Relaxed structures: P63/mmc Zr(0001) on I41/amd NbBO4(100)

4 cells of Zr(0001) on 1 of NbBO4(100), with [1-100] along [001]; the film is strained by −2.2% and −4.0% in the plane and +2.1% along its normal. The learned potential PET-MAD placed the film on the substrate, for up to three pairs of terminations. DFT then relaxed up to 6 Å on each side of the interface, with the rest of the substrate held and the rest of the film rigid, and the same atoms of each slab alone.

The slab of I41/amd NbBO4(100) alone (12 B, 12 Nb and 48 O atoms), relaxed in r2SCAN+rVV10:
72
Lattice="5.4821 0 0 0 6.2162 0 0 0 32" pbc="T T F"
O 5.195 0 7.139
O 4.399 3.107 7.139
O 3.123 1.085 8.089
O 0.99 2.02 8.088
B 5.462 3.105 8.107
O 0.988 4.192 8.086
O 3.123 5.128 8.087
B 4.133 6.214 8.108
Nb 2.829 3.107 8.262
Nb 1.283 6.213 8.261
O 4.579 3.106 9.367
O 5.015 6.214 9.365
O 2.346 3.109 10.222
O 1.768 6.215 10.222
Nb 5.471 0 11.34
O 3.688 1.111 11.348
O 0.425 1.996 11.348
B 1.376 3.107 11.344
Nb 4.123 3.108 11.34
O 0.425 4.22 11.349
O 3.688 5.104 11.349
B 2.736 6.215 11.344
O 1.783 0 12.451
O 2.329 3.108 12.451
O 5.07 0 13.337
O 4.524 3.108 13.337
Nb 1.371 0 14.448
B 4.112 0 14.448
O 3.153 1.111 14.448
O 0.958 1.997 14.448
B 0 3.108 14.448
Nb 2.741 3.108 14.448
O 0.958 4.219 14.448
O 3.153 5.105 14.448
O 5.07 0 15.559
O 4.524 3.108 15.559
O 1.783 0 16.445
O 2.329 3.108 16.445
Nb 0 0 17.556
B 2.741 0 17.556
O 3.7 1.111 17.556
O 0.412 1.997 17.556
B 1.371 3.108 17.556
Nb 4.112 3.108 17.556
O 0.412 4.219 17.556
O 3.7 5.105 17.556
O 1.783 0 18.667
O 2.329 3.108 18.667
O 5.07 0 19.553
O 4.524 3.108 19.553
Nb 1.383 0 20.662
B 4.116 0 20.657
O 3.165 1.113 20.657
O 0.947 1.995 20.657
Nb 2.728 3.108 20.662
B 5.477 3.108 20.657
O 0.947 4.221 20.657
O 3.165 5.103 20.657
O 5.092 0 21.782
O 4.502 3.108 21.782
O 2.268 3.108 22.637
O 1.844 6.215 22.637
Nb 4.032 3.107 23.743
Nb 0.079 6.215 23.743
B 2.723 -0.001 23.886
O 3.738 1.082 23.919
O 0.373 2.025 23.919
B 1.388 3.107 23.885
O 0.373 4.19 23.919
O 3.738 5.133 23.92
O 1.653 0 24.85
O 2.458 3.107 24.849

The strained slab of P63/mmc Zr(0001) alone (20 Zr atoms), relaxed in r2SCAN+rVV10:
20
Lattice="5.4821 0 0 0 6.2162 0 0 0 24" pbc="T T F"
Zr 3.321 1.5 6.845
Zr 3.319 4.611 6.849
Zr 0.582 6.163 6.846
Zr 0.58 3.055 6.852
Zr 4.353 0.006 9.319
Zr 1.611 1.557 9.319
Zr 4.348 3.112 9.319
Zr 1.609 4.669 9.32
Zr 3.299 1.552 12.005
Zr 0.558 3.107 12.005
Zr 3.299 4.66 12.005
Zr 0.558 6.215 12.005
Zr 1.509 1.55 14.648
Zr 4.25 3.104 14.648
Zr 1.509 4.658 14.648
Zr 4.25 6.212 14.648
Zr 3.284 1.546 17.116
Zr 0.542 3.1 17.116
Zr 3.284 4.654 17.116
Zr 0.542 6.208 17.116
